Relaxed structures: TiN(001) on ZrO2-ended BaZrO3(001) (cubic perovskite structure)

The metal film is strained to fit the substrate, and the learned potential PET-MAD placed it. DFT then relaxed the substrate's upper half and the film's two nearest planes, with the rest of the film rigid.

The substrate's slab alone (10 Ba, 30 O and 10 Zr atoms), relaxed in r2SCAN+rVV10:
50
Lattice="4.1933 8.3866 0 -8.3866 4.1933 0 0 0 26.4144" pbc="T T F"
O -2.095 2.1 5.5
O -6.288 6.293 5.5
O -2.095 6.293 5.5
O 2.098 6.293 5.5
O -2.095 10.487 5.5
Ba -4.195 4.19 5.616
Ba -0.001 4.19 5.616
Ba -4.195 8.383 5.616
Ba -0.001 8.383 5.616
Ba 4.192 8.383 5.616
O -4.193 2.097 7.541
Zr -2.097 2.097 7.541
O 0 2.097 7.541
O -6.29 4.193 7.541
O -2.097 4.193 7.541
O 2.097 4.193 7.541
Zr -6.29 6.29 7.541
O -4.193 6.29 7.541
Zr -2.097 6.29 7.541
O 0 6.29 7.541
Zr 2.097 6.29 7.541
O -2.097 8.387 7.541
O 2.097 8.387 7.541
O -4.193 10.483 7.541
Zr -2.097 10.483 7.541
O -2.098 2.096 9.697
O -6.291 6.289 9.697
O -2.098 6.289 9.697
O 2.096 6.289 9.697
O -2.098 10.482 9.697
Ba 0 -0.001 9.779
Ba -4.194 4.193 9.779
Ba 0 4.193 9.779
Ba -4.194 8.386 9.779
Ba 0 8.386 9.779
Zr -2.098 2.095 11.671
O -0.001 2.095 11.702
O -6.292 4.192 11.702
O -2.098 4.192 11.702
O 2.095 4.192 11.702
Zr -6.291 6.288 11.671
O -4.194 6.288 11.702
Zr -2.098 6.288 11.671
O -0.001 6.288 11.702
Zr 2.096 6.288 11.671
O -2.098 8.385 11.702
O 2.095 8.385 11.702
O -4.194 10.482 11.702
Zr -2.098 10.482 11.671
O -0.001 10.482 11.702

The strained film alone (40 N and 40 Ti atoms), relaxed in r2SCAN+rVV10:
80
Lattice="4.1933 8.3866 0 -8.3866 4.1933 0 0 0 26.4144" pbc="T T F"
N -0.375 1.402 13.86
N -3.311 1.822 13.86
N 0.044 4.338 13.86
N -2.891 4.757 13.86
N -5.827 5.176 13.86
N 3.399 6.854 13.86
N 0.463 7.273 13.86
N -2.472 7.692 13.86
N -5.407 8.112 13.86
N -2.053 10.628 13.86
Ti 1.302 2.661 14.02
Ti -1.633 3.08 14.02
Ti -4.569 3.499 14.02
Ti -7.504 3.918 14.02
Ti 1.721 5.596 14.02
Ti -1.214 6.015 14.02
Ti -4.149 6.434 14.02
Ti 2.141 8.531 14.02
Ti -0.795 8.95 14.02
Ti -3.73 9.37 14.02
Ti -0.375 1.403 16.031
Ti -3.311 1.822 16.031
N 1.302 2.661 16.018
N -1.633 3.08 16.018
N -4.568 3.499 16.018
N -7.504 3.919 16.018
Ti 0.044 4.338 16.031
Ti -2.891 4.757 16.031
Ti -5.827 5.177 16.031
N 1.721 5.596 16.018
N -1.214 6.015 16.018
N -4.149 6.435 16.018
Ti 3.399 6.854 16.031
Ti 0.463 7.273 16.031
Ti -2.472 7.693 16.031
Ti -5.407 8.112 16.031
N 2.141 8.531 16.018
N -0.795 8.951 16.018
N -3.73 9.37 16.018
Ti -2.053 10.628 16.031
N -0.376 1.402 18.149
N -3.311 1.822 18.149
Ti 1.302 2.66 18.149
Ti -1.634 3.08 18.149
Ti -4.569 3.499 18.149
Ti -7.504 3.918 18.149
N 0.044 4.338 18.149
N -2.892 4.757 18.149
N -5.827 5.176 18.149
Ti 1.721 5.596 18.149
Ti -1.214 6.015 18.149
Ti -4.15 6.434 18.149
N 3.398 6.854 18.149
N 0.463 7.273 18.149
N -2.472 7.692 18.149
N -5.408 8.112 18.149
Ti 2.14 8.531 18.149
Ti -0.795 8.95 18.149
Ti -3.73 9.37 18.149
N -2.053 10.628 18.149
Ti -0.376 1.402 20.262
Ti -3.311 1.822 20.262
N 1.302 2.66 20.262
N -1.634 3.08 20.262
N -4.569 3.499 20.262
N -7.504 3.918 20.262
Ti 0.044 4.338 20.262
Ti -2.892 4.757 20.262
Ti -5.827 5.176 20.262
N 1.721 5.596 20.262
N -1.214 6.015 20.262
N -4.15 6.434 20.262
Ti 3.398 6.854 20.262
Ti 0.463 7.273 20.262
Ti -2.472 7.692 20.262
Ti -5.408 8.112 20.262
N 2.14 8.531 20.262
N -0.795 8.95 20.262
N -3.73 9.37 20.262
Ti -2.053 10.628 20.262
